Relaxed structures: I-4 ZnGa2Se4(100) on P63mc GaN(11-20)

1 cell of ZnGa2Se4(100) on 2 of GaN(11-20), with [010] along [1-100]; the film is strained by −0.4% and −4.7% in the plane and +2.9% along its normal. The learned potential PET-MAD placed the film on the substrate, for up to three pairs of terminations. DFT then relaxed up to 6 Å on each side of the interface, with the rest of the substrate held and the rest of the film rigid, and the same atoms of each slab alone.

The interface (62 Ga, 48 N, 28 Se and 7 Zn atoms), relaxed in r2SCAN+rVV10:
145
Lattice="0 5.512 0 -10.3655 0 0 0 0 53.76" pbc="T T F"
N -7.115 0.934 7.047
N -1.933 0.934 7.047
N -9.708 4.575 7.047
N -4.525 4.575 7.047
Ga -5.309 0.725 7.275
Ga -0.126 0.725 7.275
Ga -7.901 4.783 7.273
Ga -2.718 4.783 7.273
N -9.723 1.835 8.634
N -4.54 1.835 8.634
Ga -7.774 1.857 8.595
Ga -2.591 1.857 8.595
N -7.133 3.675 8.634
Ga -5.184 3.653 8.595
N -1.95 3.675 8.634
Ga -0.002 3.653 8.595
N -7.143 0.927 10.223
N -1.96 0.927 10.223
N -9.734 4.583 10.223
N -4.551 4.583 10.223
Ga -5.188 0.911 10.251
Ga -0.005 0.911 10.251
Ga -7.779 4.6 10.251
Ga -2.597 4.6 10.251
N -9.727 1.837 11.818
Ga -7.774 1.837 11.818
N -4.544 1.837 11.818
Ga -2.592 1.837 11.818
N -7.135 3.675 11.818
Ga -5.183 3.675 11.818
N -1.953 3.675 11.818
Ga 0 3.675 11.818
N -7.135 0.919 13.409
Ga -5.183 0.919 13.409
N -1.953 0.919 13.409
Ga 0 0.919 13.409
N -9.727 4.593 13.409
Ga -7.774 4.593 13.409
N -4.544 4.593 13.409
Ga -2.592 4.593 13.409
N -9.727 1.837 15
Ga -7.774 1.837 15
N -4.544 1.837 15
Ga -2.592 1.837 15
N -7.135 3.675 15
Ga -5.183 3.675 15
N -1.953 3.675 15
Ga 0 3.675 15
N -7.135 0.919 16.591
Ga -5.183 0.919 16.591
N -1.953 0.919 16.591
Ga 0 0.919 16.591
N -9.727 4.593 16.591
Ga -7.774 4.593 16.591
N -4.544 4.593 16.591
Ga -2.592 4.593 16.591
N -9.727 1.837 18.183
Ga -7.774 1.837 18.183
N -4.544 1.837 18.183
Ga -2.592 1.837 18.183
N -7.135 3.675 18.183
Ga -5.183 3.675 18.183
N -1.953 3.675 18.183
Ga 0 3.675 18.183
Ga -10.359 0.916 19.778
N -7.137 0.922 19.773
Ga -5.187 0.92 19.772
N -1.947 0.912 19.764
N -9.725 4.591 19.769
Ga -7.774 4.596 19.774
N -4.54 4.599 19.764
Ga -2.588 4.59 19.773
Ga -2.588 1.834 21.336
Ga -5.187 3.671 21.33
Ga 0 3.663 21.349
N -9.73 1.824 21.369
Ga -7.777 1.848 21.364
N -4.543 1.833 21.359
N -7.135 3.687 21.359
N -1.955 3.672 21.356
N -1.934 0.895 22.946
N -4.529 4.606 22.939
Ga -10.341 0.895 23.005
N -7.137 0.932 22.962
Ga -5.198 0.904 22.976
N -9.72 4.576 22.951
Ga -7.774 4.615 22.989
Ga -2.58 4.591 22.988
Ga -2.708 2.002 24.289
Ga -5.315 3.513 24.291
Ga -0.071 3.497 24.381
N -4.524 1.843 24.524
Ga -7.844 1.959 24.473
N -7.122 3.705 24.531
N -1.93 3.652 24.527
N -9.704 1.788 24.572
Se -6.612 0.997 26.495
Se -10.295 4.847 26.574
Ga -8.408 0.178 27.752
Zn -6.263 2.638 28.144
Ga -0.449 3.236 28.19
Se -2.229 4.337 29.325
Se -4.506 1.444 29.375
Se -9.654 1.605 29.406
Se -7.411 4.233 29.482
Ga -5.931 0.114 30.798
Zn -0.762 0.182 30.788
Ga -3.352 2.894 30.881
Se -7.327 1.575 32.134
Se -9.739 4.191 32.174
Se -2.149 1.441 32.347
Se -4.548 4.384 32.318
Ga -8.527 0.144 33.645
Zn -5.931 2.894 33.66
Ga -0.765 2.901 33.655
Se -4.54 1.42 35.029
Se -2.152 4.345 34.99
Se -9.733 1.603 35.116
Se -7.337 4.221 35.157
Ga -5.948 0.145 36.501
Zn -0.748 0.138 36.506
Ga -3.344 2.9 36.492
Se -7.334 1.589 37.836
Se -9.723 4.176 37.875
Se -2.154 1.466 38.004
Se -4.55 4.359 37.963
Ga -8.527 0.144 39.338
Ga -0.765 2.901 39.347
Zn -5.931 2.894 39.352
Se -4.54 1.42 40.721
Se -2.152 4.345 40.682
Se -9.732 1.612 40.812
Se -7.324 4.225 40.852
Zn -0.766 0.129 42.189
Ga -5.943 0.165 42.211
Ga -3.353 2.909 42.176
Se -7.385 1.505 43.576
Se -9.67 4.309 43.608
Se -2.189 1.456 43.714
Se -4.518 4.375 43.664
Ga -0.358 2.569 44.732
Zn -6.32 3.229 44.819
Ga -8.447 0.126 45.353
Se -9.948 1.5 46.6
Se -7.063 4.348 46.691

The strained slab of I-4 ZnGa2Se4(100) alone (14 Ga, 28 Se and 7 Zn atoms), relaxed in r2SCAN+rVV10:
49
Lattice="0 5.512 0 -10.3655 0 0 0 0 33.6" pbc="T T F"
Se -7.069 1.444 6.612
Se -9.958 4.3 6.714
Ga -8.455 0.162 7.944
Zn -6.348 2.571 8.496
Ga -0.355 3.231 8.586
Se -4.534 1.417 9.64
Se -2.196 4.336 9.593
Se -9.686 1.479 9.697
Se -7.409 4.299 9.735
Ga -5.95 0.111 11.099
Zn -0.787 0.157 11.131
Ga -3.363 2.883 11.127
Se -7.332 1.578 12.438
Se -9.738 4.17 12.475
Se -2.177 1.451 12.639
Se -4.55 4.364 12.586
Ga -8.53 0.136 13.941
Zn -5.934 2.886 13.956
Ga -0.768 2.893 13.951
Se -4.543 1.412 15.325
Se -2.155 4.337 15.286
Se -9.736 1.595 15.412
Se -7.34 4.213 15.454
Ga -5.951 0.137 16.797
Zn -0.751 0.13 16.802
Ga -3.348 2.892 16.788
Se -7.338 1.581 18.132
Se -9.726 4.168 18.171
Se -2.157 1.457 18.3
Se -4.554 4.351 18.259
Ga -8.53 0.136 19.634
Zn -5.934 2.886 19.648
Ga -0.768 2.893 19.643
Se -4.543 1.412 21.018
Se -2.155 4.337 20.978
Se -9.735 1.603 21.108
Se -7.327 4.217 21.148
Zn -0.769 0.121 22.485
Ga -5.946 0.156 22.507
Ga -3.356 2.901 22.472
Se -7.388 1.497 23.872
Se -9.673 4.301 23.904
Se -2.192 1.448 24.01
Se -4.521 4.367 23.96
Ga -0.362 2.561 25.028
Zn -6.323 3.221 25.115
Ga -8.45 0.118 25.65
Se -9.951 1.492 26.896
Se -7.066 4.34 26.988
